Relaxed structures: Zr(0001) on YOF(0001) (rhombohedral oxyfluoride structure)

The metal film is strained to fit the substrate, and the learned potential PET-MAD placed it. DFT then relaxed the substrate's upper half and the film's two nearest planes, with the rest of the film rigid.

The strained film alone (36 Zr atoms), relaxed in r2SCAN+rVV10:
36
Lattice="-1.893 9.8363 0 -7.572 -6.5575 0 0 0 32.2788" pbc="T T F"
Zr -5.953 -4.779 19.149
Zr -6.558 -1.474 19.097
Zr -0.912 -0.404 19.087
Zr -7.24 1.795 19.138
Zr -1.512 2.859 19.135
Zr -4.679 3.966 19.086
Zr -2.133 6.14 19.15
Zr -3.423 -2.584 19.161
Zr -4.039 0.718 19.162
Zr -7.183 -3.255 21.482
Zr -4.7 -1.121 21.5
Zr -7.801 -0.051 21.497
Zr -2.123 1.033 21.496
Zr -5.305 2.192 21.499
Zr -8.502 3.246 21.497
Zr -2.816 4.315 21.486
Zr -5.913 5.402 21.494
Zr -3.386 7.635 21.488
Zr -5.934 -4.765 24.1
Zr -3.41 -2.579 24.1
Zr -6.565 -1.486 24.1
Zr -0.886 -0.393 24.1
Zr -4.041 0.7 24.1
Zr -7.196 1.793 24.1
Zr -1.517 2.886 24.1
Zr -4.672 3.978 24.1
Zr -2.148 6.164 24.1
Zr -7.196 -3.308 26.669
Zr -4.672 -1.122 26.669
Zr -7.827 -0.029 26.669
Zr -2.148 1.064 26.669
Zr -5.303 2.157 26.669
Zr -8.458 3.25 26.669
Zr -2.779 4.343 26.669
Zr -5.934 5.436 26.669
Zr -3.41 7.622 26.669

The substrate's slab alone (28 F, 28 O and 28 Y atoms), relaxed in r2SCAN+rVV10:
84
Lattice="-1.893 9.8363 0 -7.572 -6.5575 0 0 0 32.2788" pbc="T T F"
F -5.68 -3.28 5.5
F -7.573 -0.001 5.5
F -3.787 -0.001 5.5
F -0.001 -0.001 5.5
F -5.68 3.277 5.5
F -1.894 3.277 5.5
F -3.787 6.556 5.5
Y -7.572 -2.187 6.562
Y -3.787 -2.187 6.562
Y -5.679 1.092 6.562
Y -1.893 1.092 6.562
Y -7.572 4.37 6.562
Y -3.787 4.37 6.562
Y -1.893 7.649 6.562
O -7.573 -4.373 7.127
O -5.68 -1.094 7.127
O -1.894 -1.094 7.127
O -7.573 2.185 7.127
O -3.787 2.185 7.127
O -5.68 5.463 7.127
O -1.894 5.463 7.127
O -7.572 -2.187 8.813
O -3.786 -2.187 8.813
O -5.679 1.092 8.813
O -1.893 1.092 8.813
O -7.572 4.371 8.813
O -3.786 4.371 8.813
O -1.893 7.65 8.813
Y -7.572 -4.372 9.375
Y -5.679 -1.094 9.375
Y -1.893 -1.094 9.375
Y -7.572 2.185 9.375
Y -3.786 2.185 9.375
Y -5.679 5.464 9.375
Y -1.893 5.464 9.375
F -5.679 -3.279 10.426
F -7.572 0 10.426
F -3.786 0 10.426
F 0 0 10.426
F -5.679 3.279 10.426
F -1.893 3.279 10.426
F -3.786 6.557 10.426
F -7.572 -4.372 11.783
F -5.679 -1.093 11.783
F -1.893 -1.093 11.783
F -7.572 2.186 11.783
F -3.786 2.186 11.783
F -5.679 5.465 11.783
F -1.893 5.465 11.783
Y -5.679 -3.28 12.832
Y -7.572 -0.001 12.832
Y -3.786 -0.001 12.832
Y 0 -0.001 12.832
Y -5.679 3.278 12.832
Y -1.893 3.278 12.832
Y -3.786 6.557 12.832
O -7.572 -2.187 13.394
O -3.787 -2.187 13.394
O -5.68 1.092 13.394
O -1.893 1.092 13.394
O -7.572 4.371 13.394
O -3.787 4.371 13.394
O -1.893 7.65 13.394
O -5.68 -3.28 15.077
O -7.573 -0.001 15.077
O -3.787 -0.001 15.077
O -0.001 -0.001 15.077
O -5.68 3.278 15.077
O -1.894 3.278 15.077
O -3.787 6.556 15.077
Y -7.573 -2.187 15.643
Y -3.787 -2.187 15.643
Y -5.68 1.092 15.643
Y -1.894 1.092 15.643
Y -7.573 4.371 15.643
Y -3.787 4.371 15.643
Y -1.894 7.649 15.643
F -7.573 -4.373 16.704
F -5.68 -1.094 16.704
F -1.894 -1.094 16.704
F -7.573 2.185 16.704
F -3.787 2.185 16.704
F -5.68 5.464 16.704
F -1.894 5.464 16.704

The strained film alone (36 Zr atoms), relaxed in r2SCAN+rVV10:
36
Lattice="-1.893 9.8363 0 -7.572 -6.5575 0 0 0 32.2788" pbc="T T F"
Zr -6.29 -4.537 19.162
Zr -3.766 -2.351 19.162
Zr -6.921 -1.258 19.162
Zr -1.242 -0.166 19.162
Zr -4.397 0.927 19.162
Zr -7.552 2.02 19.162
Zr -1.873 3.113 19.162
Zr -5.028 4.206 19.162
Zr -2.504 6.392 19.162
Zr -7.553 -3.08 21.533
Zr -5.029 -0.894 21.533
Zr -8.184 0.199 21.533
Zr -2.505 1.292 21.533
Zr -5.66 2.384 21.533
Zr -8.815 3.477 21.533
Zr -3.136 4.57 21.533
Zr -6.291 5.663 21.533
Zr -3.767 7.849 21.533
Zr -6.294 -4.537 24.136
Zr -3.77 -2.351 24.136
Zr -6.925 -1.259 24.136
Zr -1.246 -0.166 24.136
Zr -4.401 0.927 24.136
Zr -7.556 2.02 24.136
Zr -1.877 3.113 24.136
Zr -5.032 4.206 24.136
Zr -2.508 6.392 24.136
Zr -7.556 -3.08 26.705
Zr -5.032 -0.894 26.705
Zr -8.187 0.199 26.705
Zr -2.508 1.292 26.705
Zr -5.663 2.385 26.705
Zr -8.818 3.477 26.705
Zr -3.139 4.57 26.705
Zr -6.294 5.663 26.705
Zr -3.77 7.849 26.705
